Relaxed structures: Zn0.375Cd0.625Se/Cd0.5625Mg0.4375S0.6875Te0.3125 on Zn0.625Cd0.375Se(001)

Each layer is strained to the substrate's lattice, and an alloy is one quasirandom cell.

Bulk Cd0.5625Mg0.4375S0.6875Te0.3125, strained in its (001) plane (9 Cd, 7 Mg, 11 S and 5 Te atoms), relaxed in r2SCAN+rVV10:
32
Lattice="8.235 0 0 0 8.235 0 0 0 12.4117" pbc="T T T"
Cd 4.138 0.021 0.773
Mg 4.118 4.117 0.818
Cd 0.002 8.114 1.011
Cd 8.206 4.208 1.056
S 2.18 4.101 2.297
S 2.145 0.02 2.351
S 6.111 0.041 2.436
S 6.029 4.11 2.376
Mg 5.952 6.172 3.684
Cd 2.105 2.076 3.839
Mg 6.168 2.114 3.843
Cd 2.211 6.165 3.759
S 4.181 2.102 5.343
S 8.21 2.148 5.251
Te 8.168 6.071 5.286
S 4.178 6.138 5.35
Mg 4.125 8.23 6.602
Cd 8.152 0.141 6.812
Mg 4.008 4.126 6.784
Mg 0.186 3.9 6.959
S 2.143 4.141 8.403
Te 6.166 4.106 8.481
Te 2.122 8.187 8.464
Te 6.03 0.03 8.569
Cd 2.229 2.203 10.05
Cd 2.066 6.017 10.213
Mg 5.949 2.113 10.281
Cd 6.218 6.15 10.361
Te 0.007 2.066 11.723
S 4.097 2.152 11.792
S 0.06 6.141 11.815
S 4.099 6.105 11.804

A superlattice of the two layers (29 Cd, 10 Mg, 18 S, 24 Se, 6 Te and 9 Zn atoms), relaxed in r2SCAN:
96
Lattice="8.235 0 0 0 8.235 0 0 0 36.8765" pbc="T T T"
Cd 4.141 0.063 0.696
Zn 8.219 0.213 0.743
Cd 4.153 4.056 0.69
Cd 8.227 3.92 0.797
Se 1.962 0.172 2.207
Se 6.284 0.169 2.253
Se 2.102 3.991 2.358
Se 6.157 3.996 2.407
Cd 2.017 6.244 3.719
Zn 2.044 2.03 3.826
Cd 6.238 6.246 3.759
Zn 6.2 2.031 3.853
Se 4.117 1.948 5.186
Se 0.014 2.061 5.273
Se 4.117 6.295 5.305
Se 0.024 6.178 5.432
Zn 0.024 0.035 6.719
Zn 4.132 0.031 6.724
Zn 0.019 4.086 6.73
Cd 4.126 4.092 6.744
Se 2.072 0.021 8.095
Se 6.197 0.021 8.088
Se 1.947 4.126 8.234
Se 6.313 4.126 8.226
Cd 2.013 2.022 9.804
Cd 6.241 2.023 9.801
Cd 2.015 6.242 9.815
Cd 6.239 6.242 9.813
Se 4.125 2.063 11.352
Se 4.125 6.185 11.399
Se 0.01 1.939 11.514
Se 0.01 6.32 11.556
Cd 4.117 0.033 13.017
Cd 0.013 4.111 13.003
Cd 4.11 4.097 13.01
Zn 0.016 0.037 13.06
Se 6.277 0.096 14.539
Se 1.97 0.094 14.566
Se 6.18 4.03 14.63
Se 2.06 4.034 14.663
Zn 2.033 2.036 16.085
Zn 6.2 2.038 16.051
Cd 2.051 6.21 16.149
Cd 6.182 6.207 16.102
Se 4.131 2.083 17.423
Se 8.216 2.042 17.483
Se 4.135 6.149 17.751
Se 8.214 6.198 17.762
Mg 4.135 4.009 19.136
Cd 4.163 0.117 19.178
Cd 8.193 4.034 19.237
Cd 8.178 0.091 19.29
S 2.146 4.027 20.553
S 2.089 0.081 20.655
S 6.058 4.033 20.668
S 6.127 0.081 20.823
Cd 2.16 6.149 21.967
Mg 5.983 6.13 21.959
Cd 2.076 2.086 22.212
Mg 6.145 2.121 22.23
S 8.189 2.153 23.63
S 4.149 6.125 23.58
Te 8.174 6.055 23.599
S 4.156 2.104 23.702
Mg 4.128 8.188 24.895
Mg 3.995 4.163 25.095
Cd 8.154 0.115 25.155
Mg 0.184 3.913 25.319
S 2.15 4.142 26.736
Te 6.142 4.096 26.808
Te 2.14 8.182 26.792
Te 6.013 0.013 26.895
Cd 2.241 2.2 28.392
Mg 5.934 2.1 28.615
Cd 2.075 6.016 28.553
Cd 6.189 6.133 28.7
Te 0.002 2.071 30.053
S 0.049 6.124 30.132
S 4.101 2.16 30.162
S 4.089 6.065 30.175
Cd 4.112 0.002 31.53
Mg 4.121 4.103 31.659
Cd 0.007 8.099 31.734
Cd 8.208 4.21 31.811
S 2.151 4.108 33.122
S 2.123 8.222 33.116
S 6.063 4.106 33.199
S 6.115 8.223 33.156
Mg 5.99 6.182 34.506
Cd 2.045 2.041 34.621
Mg 6.171 2.028 34.566
Cd 2.202 6.169 34.605
S 4.187 2.06 35.996
S 8.16 1.958 36.054
S 4.203 6.176 36.151
Te 8.171 6.257 36.182
